Relaxed structures: TiTe4

In TiTe4, every Ti atom was replaced by Zr or Hf. Each began in the structure of TiTe4, and the atoms and the lattice relaxed within its symmetry.

TiTe4 (P4/mcc), relaxed in BEEF-vdW (VASP):
{"group": "P4/mcc", "cell": {"a": 6.573, "c": 7.051}, "sites": [["Te", "8m", 0.1395, 0.3228, 0], ["Ti", "2a", 0, 0, 0.25]]}

TiTe4 (P4/mcc), relaxed in LDA (Quantum ESPRESSO):
{"group": "P4/mcc", "cell": {"a": 6.398, "c": 6.614}, "sites": [["Te", "8m", 0.1461, 0.3274, 0], ["Ti", "2a", 0, 0, 0.25]]}

TiTe4 (P4/mcc), relaxed in LAK (VASP):
{"group": "P4/mcc", "cell": {"a": 6.63, "c": 7.264}, "sites": [["Te", "8m", 0.1334, 0.3192, 0], ["Ti", "2a", 0, 0, 0.25]]}

TiTe4 (P4/mcc), relaxed in vdW-DF-cx (SIESTA):
{"group": "P4/mcc", "cell": {"a": 6.546, "c": 6.779}, "sites": [["Te", "8m", 0.145, 0.3265, 0], ["Ti", "2a", 0, 0, 0.25]]}

ZrTe4 (P4/mcc), relaxed in PBEsol (VASP):
{"group": "P4/mcc", "cell": {"a": 6.509, "c": 7.085}, "sites": [["Te", "8m", 0.1462, 0.335, 0], ["Zr", "2a", 0, 0, 0.25]]}

ZrTe4 (P4/mcc), relaxed in BEEF-vdW (VASP):
{"group": "P4/mcc", "cell": {"a": 6.681, "c": 7.357}, "sites": [["Te", "8m", 0.1395, 0.3304, 0], ["Zr", "2a", 0, 0, 0.25]]}

ZrTe4 (P4/mcc), relaxed in LDA (Quantum ESPRESSO):
{"group": "P4/mcc", "cell": {"a": 6.455, "c": 7.031}, "sites": [["Te", "8m", 0.1481, 0.3353, 0], ["Zr", "2a", 0, 0, 0.25]]}

HfTe4 (P4/mcc), relaxed in BEEF-vdW (VASP):
{"group": "P4/mcc", "cell": {"a": 6.678, "c": 7.327}, "sites": [["Hf", "2a", 0, 0, 0.25], ["Te", "8m", 0.1381, 0.328, 0]]}

HfTe4 (P4/mcc), relaxed in LDA (Quantum ESPRESSO):
{"group": "P4/mcc", "cell": {"a": 6.448, "c": 7.039}, "sites": [["Hf", "2a", 0, 0, 0.25], ["Te", "8m", 0.1462, 0.3323, 0]]}

HfTe4 (P4/mcc), relaxed in LAK (VASP):
{"group": "P4/mcc", "cell": {"a": 6.745, "c": 7.475}, "sites": [["Hf", "2a", 0, 0, 0.25], ["Te", "8m", 0.1322, 0.3262, 0]]}

HfTe4 (P4/mcc), relaxed in vdW-DF-cx (SIESTA):
{"group": "P4/mcc", "cell": {"a": 6.6, "c": 7.147}, "sites": [["Hf", "2a", 0, 0, 0.25], ["Te", "8m", 0.1455, 0.3317, 0]]}

ZrTe4 (P4/mcc), held on the lattice of TiTe4, relaxed in r2SCAN (VASP):
{"group": "P4/mcc", "cell": {"a": 6.525, "c": 7.111}, "sites": [["Te", "8m", 0.1452, 0.3369, 0], ["Zr", "2a", 0, 0, 0.25]]}

ZrTe4 (P4/mcc), held on the lattice of TiTe4, relaxed in PBEsol (VASP):
{"group": "P4/mcc", "cell": {"a": 6.44, "c": 6.674}, "sites": [["Te", "8m", 0.1539, 0.3422, 0], ["Zr", "2a", 0, 0, 0.25]]}

ZrTe4 (P4/mcc), held on the lattice of TiTe4, relaxed in BEEF-vdW (VASP):
{"group": "P4/mcc", "cell": {"a": 6.574, "c": 7.049}, "sites": [["Te", "8m", 0.1477, 0.3376, 0], ["Zr", "2a", 0, 0, 0.25]]}

ZrTe4 (P4/mcc), held on the lattice of TiTe4, relaxed in LDA (Quantum ESPRESSO):
{"group": "P4/mcc", "cell": {"a": 6.399, "c": 6.61}, "sites": [["Te", "8m", 0.1555, 0.3425, 0], ["Zr", "2a", 0, 0, 0.25]]}
